Relaxed surfaces of ZnSb2Sn2 (I41/amd)

Miller indices refer to the conventional cell with roughly a = 4.5 Å, c = 31.8 Å. A slab's termination, or an adsorbate's site, needn't be the most stable one. Unless it was free, the lattice is the bulk crystal's, which may come from another functional.

A (001) slab (8 Sb, 8 Sn and 4 Zn atoms), relaxed in r2SCAN+rVV10:
20
Lattice="6.378 0 0 0 6.378 0 0 0 29.9517" pbc="T T F"
Zn 0 0 8.362
Sb 1.79 1.783 8.429
Sb 4.588 4.595 8.429
Sn 3.189 0 10.212
Sn 0 3.189 10.199
Sn 4.806 1.58 11.884
Sn 1.572 4.798 11.884
Sb 0 0 13.632
Sb 3.189 3.189 13.581
Zn 1.615 1.594 14.976
Zn 4.763 4.783 14.976
Sb 0 3.189 16.32
Sb 3.189 0 16.371
Sn 4.806 1.609 18.068
Sn 1.572 4.769 18.068
Sn 3.189 3.189 19.74
Sn 0 0 19.753
Sb 1.79 1.406 21.523
Sb 4.588 4.972 21.523
Zn 0 3.189 21.59

A (001) slab (4 Sb, 4 Sn and 2 Zn atoms), relaxed in r2SCAN+rVV10:
10
Lattice="4.5099 0 0 0 4.5099 0 0 0 28.2917" pbc="T T F"
Sn 0 0 7.037
Sb 0 2.255 8.827
Zn 2.255 2.255 10.198
Sb 2.255 0 11.584
Sn 0 0 13.296
Sn 0 2.255 14.995
Sb 2.255 2.255 16.707
Zn 2.255 0 18.094
Sb 0 0 19.465
Sn 0 2.255 21.255

A (103) slab (12 Sb, 12 Sn and 6 Zn atoms), relaxed in r2SCAN+rVV10:
30
Lattice="4.5099 0 0 -2.255 17.0694 0 0 0 26.044" pbc="T T F"
Sn 0 0.242 7.338
Sn 0 9.74 7.676
Sb 0 15.271 8.019
Zn 2.255 13.646 8.192
Sb 2.255 5.768 8.878
Sb 2.255 11.132 8.884
Sn 0 7.385 9.493
Sb 0 2.05 9.639
Zn 2.255 3.444 10.191
Sn 0 15.425 10.841
Zn 2.255 11.545 11.478
Sn 2.255 16.992 11.455
Sb 0 12.845 11.916
Sn 0 8.01 12.327
Sb 2.255 4.012 12.869
Sb 2.255 9.527 13.175
Sn 0 5.529 13.717
Sb 0 0.695 14.128
Zn 2.255 1.995 14.566
Sn 0 13.617 14.589
Sn 2.255 15.184 15.203
Zn 2.255 10.096 15.853
Sb 0 11.489 16.405
Sn 0 6.155 16.551
Sb 2.255 2.408 17.16
Sb 2.255 7.772 17.166
Zn 0 16.963 17.852
Sb 2.255 15.338 18.025
Sn 0 3.8 18.368
Sn 0 13.297 18.706

A (112) slab (16 Sb, 16 Sn and 8 Zn atoms), relaxed in r2SCAN+rVV10:
40
Lattice="6.378 0 0 0 15.9929 0 0 0 26.2353" pbc="T T F"
Sb 5.111 2.173 7.248
Sb 6.051 10.169 7.248
Sn 0.752 4.28 7.601
Sn 4.032 12.277 7.601
Zn 5.995 0.415 8.916
Zn 5.166 8.411 8.916
Sn 3.07 3.08 8.961
Sn 1.713 11.076 8.961
Sb 6.346 6.166 9.64
Sb 4.815 14.163 9.64
Sb 1.739 0.989 10.355
Sb 3.045 8.985 10.355
Sn 4.595 4.402 10.958
Sn 0.188 12.399 10.958
Zn 1.503 7.18 11.539
Zn 3.281 15.176 11.539
Sn 0.028 2.456 12.08
Sn 4.756 10.453 12.08
Sb 3.104 5.685 12.977
Sb 1.68 13.681 12.977
Sb 4.869 0.404 13.258
Sb 6.293 8.4 13.258
Sn 1.567 3.632 14.156
Sn 3.217 11.629 14.156
Zn 4.692 6.906 14.696
Zn 0.092 14.902 14.696
Sn 3.377 1.686 15.277
Sn 1.406 9.683 15.277
Sb 6.234 5.1 15.88
Sb 4.928 13.096 15.88
Sb 3.157 7.919 16.595
Sb 1.626 15.915 16.595
Sn 4.902 3.009 17.274
Zn 1.977 5.674 17.319
Sn 6.259 11.005 17.274
Zn 2.806 13.67 17.319
Sn 0.843 1.808 18.634
Sn 3.941 9.805 18.634
Sb 2.862 3.916 18.988
Sb 1.922 11.912 18.988

A (215) slab (24 Sb, 24 Sn and 12 Zn atoms), relaxed in r2SCAN+rVV10:
60
Lattice="10.0845 0 0 -5.0422 16.4629 0 0 0 24.4834" pbc="T T F"
Sn 5.987 9.769 7.077
Sn 2.718 3.196 7.163
Sn -1.691 5.622 7.223
Sb -2.517 15.251 7.204
Sb -1.146 10.008 7.569
Sb 4.323 0.887 7.746
Sn 2.823 12.539 7.705
Sb 5.984 6.891 7.93
Zn -0.132 7.628 8.025
Zn -4.707 16.222 8.296
Sn 3.819 5.282 8.924
Sb 3.093 15.171 8.999
Sb 0.886 2.169 9.125
Sn 0.303 11.969 9.124
Zn -2.545 8.542 9.29
Sb 4.548 10.802 9.439
Sn 8.807 3.92 9.48
Sb 2.001 7.403 9.546
Zn 6.175 0.373 9.647
Sn -1.79 13.847 9.558
Sn 6.126 12.609 10.935
Sn -0.042 6.011 11.004
Sb 6.946 2.502 11.06
Zn 3.057 9.323 11.091
Sb -1.007 16.111 11.082
Zn 1.945 1.244 11.34
Sn 5.014 4.551 11.419
Sn 4.076 14.469 11.543
Sb 0.983 10.859 11.641
Sb -1.949 7.976 11.704
Sb 0.025 0.307 12.842
Sb 2.958 3.189 12.779
Sn 1.975 13.16 12.941
Sn 6.079 6.615 13.065
Zn -0.937 9.922 13.144
Zn 8.036 1.843 13.392
Sb 4.146 8.663 13.423
Sb -3.027 11.518 13.401
Sn 1.05 5.155 13.479
Sn -0.075 15.019 13.549
Zn 4.918 10.793 14.837
Sb -0.992 3.762 14.937
Sn -2.244 13.782 14.925
Sb 6.545 0.364 15.045
Sn 2.286 7.246 15.003
Zn 3.553 2.624 15.194
Sb 0.123 8.997 15.358
Sn -4.337 15.66 15.36
Sb 2.958 12.457 15.484
Sn 7.274 5.883 15.56
Zn 0.673 11.407 16.188
Zn 1.14 3.538 16.458
Sb 5.109 4.275 16.554
Sb 6.77 10.279 16.738
Sn 3.228 15.09 16.779
Sb 2.154 1.157 16.914
Sn 2.7 5.543 17.261
Sn -1.71 7.969 17.32
Sb -1.517 12.378 17.279
Sn 5.106 1.397 17.407
